Relaxed surfaces of AgTe2NaSn (Pnma)

Miller indices refer to the conventional cell with roughly a = 27.8 Å, b = 4.5 Å, c = 4.5 Å. A slab's termination, or an adsorbate's site, needn't be the most stable one. Unless it was free, the lattice is the bulk crystal's, which may come from another functional.

A (100) slab (4 Ag, 4 Na, 4 Sn and 8 Te atoms), relaxed in r2SCAN+rVV10 with the first 11 atoms held:
20
Lattice="4.4931 0 0 0 4.5124 0 0 0 39.4513" pbc="T T F"
Na 1.123 3.376 13.501
Te 3.37 1.13 14
Ag 1.123 1.126 15.865
Ag 3.37 3.387 15.86
Te 1.123 3.382 17.724
Na 3.37 1.137 18.223
Sn 1.123 3.242 21.228
Te 3.37 0.812 21.29
Sn 3.37 0.986 24.314
Te 1.123 3.068 24.252
Na 1.123 3.393 27.319
Te 3.37 1.593 7.457
Sn 1.123 3.621 7.512
Sn 3.37 1.441 10.424
Te 1.123 3.892 10.44
Te 3.37 1.125 27.813
Ag 1.123 1.13 29.674
Ag 3.37 3.384 29.67
Te 1.123 3.382 31.557
Na 3.37 1.126 32.014

A (011) slab (16 Ag, 16 Na, 16 Sn and 32 Te atoms), relaxed in r2SCAN+rVV10:
80
Lattice="6.3679 0 0 0 27.6363 0 0 0 28.0015" pbc="T T F"
Te 4.436 5.38 7.602
Te 1.252 8.438 7.602
Te 1.623 1.876 7.697
Na 4.811 2.331 7.657
Na 1.627 11.487 7.657
Te 4.807 11.942 7.697
Sn 1.507 5.01 7.8
Sn 4.691 8.808 7.8
Ag 0.232 0.301 9.577
Ag 3.05 0.302 9.571
Ag 3.416 13.517 9.577
Ag 6.234 13.516 9.571
Sn 4.546 5.327 10.481
Sn 1.362 8.492 10.481
Te 1.209 5.482 10.722
Te 4.393 8.336 10.722
Te 4.83 15.714 10.657
Na 1.638 16.125 10.72
Na 4.822 25.33 10.72
Te 1.646 25.74 10.657
Te 2.031 19.209 10.828
Te 5.215 22.246 10.828
Te 4.827 1.879 10.977
Na 1.678 2.578 11.01
Na 4.862 11.24 11.01
Te 1.643 11.94 10.977
Sn 5.027 19.257 10.968
Sn 1.843 22.197 10.968
Ag 3.347 13.834 12.484
Ag 6.298 13.831 12.483
Ag 0.163 27.621 12.484
Ag 3.114 27.623 12.483
Sn 1.866 19.163 13.839
Sn 5.05 22.291 13.839
Te 1.635 15.704 13.88
Na 4.807 16.229 13.889
Te 5.204 19.259 13.914
Te 2.02 22.196 13.914
Na 1.623 25.225 13.889
Te 4.819 25.75 13.88
Te 1.631 1.886 14.122
Na 4.827 2.411 14.113
Te 4.43 5.441 14.088
Te 1.246 8.378 14.088
Na 1.643 11.407 14.113
Te 4.815 11.932 14.122
Sn 1.4 5.345 14.163
Sn 4.584 8.473 14.163
Ag 3.336 0.013 15.519
Ag 6.287 0.016 15.518
Ag 0.152 13.805 15.519
Ag 3.103 13.803 15.518
Sn 4.607 5.439 17.033
Sn 1.423 8.379 17.033
Te 4.807 15.697 17.025
Na 1.588 16.396 16.992
Na 4.772 25.058 16.992
Te 1.623 25.758 17.025
Te 1.235 5.39 17.174
Te 4.419 8.428 17.174
Te 4.804 1.896 17.344
Na 1.628 2.307 17.281
Na 4.812 11.511 17.281
Te 1.62 11.922 17.344
Te 2.057 19.301 17.279
Te 5.241 22.154 17.279
Sn 5.088 19.145 17.52
Sn 1.904 22.31 17.52
Ag 0.216 14.121 18.431
Ag 3.034 14.12 18.425
Ag 3.4 27.334 18.431
Ag 6.218 27.335 18.425
Sn 1.759 18.828 20.202
Sn 4.943 22.626 20.202
Te 1.643 15.694 20.305
Na 4.823 16.15 20.344
Na 1.639 25.305 20.344
Te 4.827 25.76 20.305
Te 5.198 19.198 20.4
Te 2.014 22.256 20.4

A (111) slab (16 Ag, 16 Na, 16 Sn and 32 Te atoms), relaxed in r2SCAN+rVV10 with the first 28 atoms held:
80
Lattice="6.3679 0 0 3.1703 27.8191 0 0 0 27.2623" pbc="T T F"
Te 1.409 7.267 11.314
Sn 4.716 7.315 11.443
Na 1.639 10.288 11.892
Te 4.816 10.785 11.942
Ag 3.22 26.541 12.158
Ag 6.4 26.546 12.155
Te 8.002 14.484 12.371
Na 4.811 14.98 12.421
Sn 8.102 17.953 12.871
Te 5.041 18.001 12.999
Sn 4.918 21.019 13.224
Te 8.225 20.944 13.338
Na 7.995 24.017 13.462
Te 4.818 24.512 13.526
Ag 6.414 12.45 13.736
Ag 3.234 12.454 13.74
Te 4.829 0.392 13.95
Na 1.653 0.887 14.014
Te 1.423 3.96 14.138
Sn 4.73 3.885 14.252
Te 4.607 6.903 14.477
Sn 1.546 6.951 14.606
Na 4.837 9.924 15.055
Te 1.645 10.42 15.105
Ag 3.23 26.182 15.318
Ag 6.418 26.177 15.321
Te 4.832 14.119 15.534
Na 8.009 14.616 15.584
Na 1.654 1.404 7.534
Te 4.831 1.073 7.594
Te 1.377 4.484 7.842
Sn 4.741 4.293 7.962
Ag 2.942 13.076 8.069
Ag 6.1 13.096 8.082
Sn 1.607 7.388 8.318
Te 4.526 7.454 8.289
Te 1.346 11.012 8.447
Na 4.568 10.368 8.826
Te 4.522 15.059 8.878
Ag 6.599 27.136 9.31
Ag 9.405 27.128 9.31
Na 7.69 15.539 9.423
Te 8.315 18.442 9.836
Sn 4.922 18.456 10.068
Te 5.104 21.366 10.198
Te 7.993 24.86 10.244
Na 4.798 24.423 10.311
Sn 8.113 21.345 10.404
Te 1.646 0.813 10.816
Sn 1.521 4.25 10.84
Ag 6.639 12.636 10.772
Ag 3.433 12.926 10.798
Te 4.555 4.347 10.91
Na 4.853 1.406 10.971
Te 8.273 17.552 16.189
Sn 4.978 17.382 16.457
Na 4.78 23.394 16.516
Te 5.1 20.435 16.564
Te 7.988 24.054 16.618
Sn 8.16 20.51 16.839
Ag 3.297 12.079 16.859
Ag 6.364 12.075 16.872
Sn 1.63 3.779 17.132
Te 1.635 0.004 17.237
Na 4.824 0.607 17.185
Te 4.58 3.666 17.18
Sn 4.814 7.016 17.516
Te 1.439 6.724 17.59
Ag 3.396 25.54 18.138
Ag 6.203 25.532 18.134
Te 4.832 9.995 18.217
Na 1.651 9.89 18.447
Te 1.646 13.575 18.694
Na 4.829 13.92 18.966
Sn 8.013 16.631 19.026
Te 5.089 17.019 19.298
Sn 4.829 20.665 19.511
Te 8.275 20.186 19.683
Na 7.981 23.255 19.846
Te 4.799 23.746 19.858

A (211) slab (16 Ag, 16 Na, 16 Sn and 32 Te atoms), relaxed in r2SCAN+rVV10 with the first 32 atoms held:
80
Lattice="6.3679 0 0 -0.0274 28.3605 0 0 0 26.397" pbc="T T F"
Te 1.395 3.91 11.097
Sn 4.702 3.822 11.203
Sn 1.707 17.957 11.399
Te 5.013 17.99 11.532
Ag 0.019 12.391 11.645
Ag 3.206 12.395 11.65
Ag 0.005 26.576 11.646
Ag 3.193 26.57 11.648
Te 4.579 6.796 11.762
Sn 1.518 6.829 11.896
Sn 4.891 20.964 12.092
Te 1.83 20.876 12.197
Na 4.809 9.734 12.674
Na 1.6 23.916 12.663
Te 1.618 10.221 12.779
Te 4.791 24.401 12.782
Te 4.805 13.85 13.618
Te 1.604 28.031 13.615
Na 4.823 0.155 13.734
Na 1.613 14.338 13.723
Te 4.593 3.195 14.2
Sn 1.532 3.107 14.305
Sn 4.904 17.242 14.501
Te 1.843 17.275 14.634
Ag 3.216 11.676 14.747
Ag 3.203 25.861 14.749
Ag 0.036 11.68 14.752
Ag 0.022 25.856 14.751
Te 1.409 6.081 14.865
Sn 4.716 6.114 14.998
Sn 1.72 20.249 15.194
Te 5.027 20.161 15.3
Te 1.656 1.072 7.406
Na 4.848 1.436 7.389
Na 1.585 15.675 7.448
Te 4.774 15.334 7.48
Sn 1.611 4.225 8.157
Te 4.584 4.422 8.173
Te 1.842 18.615 8.447
Sn 4.833 18.344 8.533
Sn 4.814 7.293 8.815
Te 1.374 7.372 8.881
Ag 3.375 13.276 8.888
Ag 6.19 13.289 8.89
Ag 0.216 27.462 8.889
Ag 3.026 27.452 8.883
Sn 1.617 21.474 9.231
Te 5.046 21.516 9.161
Na 1.619 10.34 9.544
Te 4.795 10.949 9.562
Na 4.789 24.548 9.56
Te 1.611 25.105 9.571
Te 4.826 0.431 10.564
Te 1.604 14.623 10.571
Na 1.664 0.992 10.737
Na 4.768 15.145 10.755
Na 1.655 8.926 15.642
Na 4.758 23.079 15.66
Te 4.819 9.448 15.826
Te 1.596 23.641 15.833
Te 1.628 13.122 16.835
Te 4.784 27.327 16.826
Na 1.607 27.883 16.837
Na 4.803 13.732 16.853
Te 1.377 2.555 17.236
Sn 4.805 2.597 17.166
Ag 0.232 10.782 17.507
Ag 3.048 10.795 17.509
Te 5.049 16.699 17.516
Ag 3.369 24.98 17.514
Ag 6.18 24.97 17.508
Sn 1.609 16.778 17.582
Te 4.581 5.456 17.95
Sn 1.589 5.727 17.864
Te 1.839 19.649 18.224
Sn 4.812 19.846 18.24
Na 4.838 8.396 18.949
Te 1.649 8.737 18.917
Na 1.574 22.635 19.008
Te 4.767 22.999 18.991
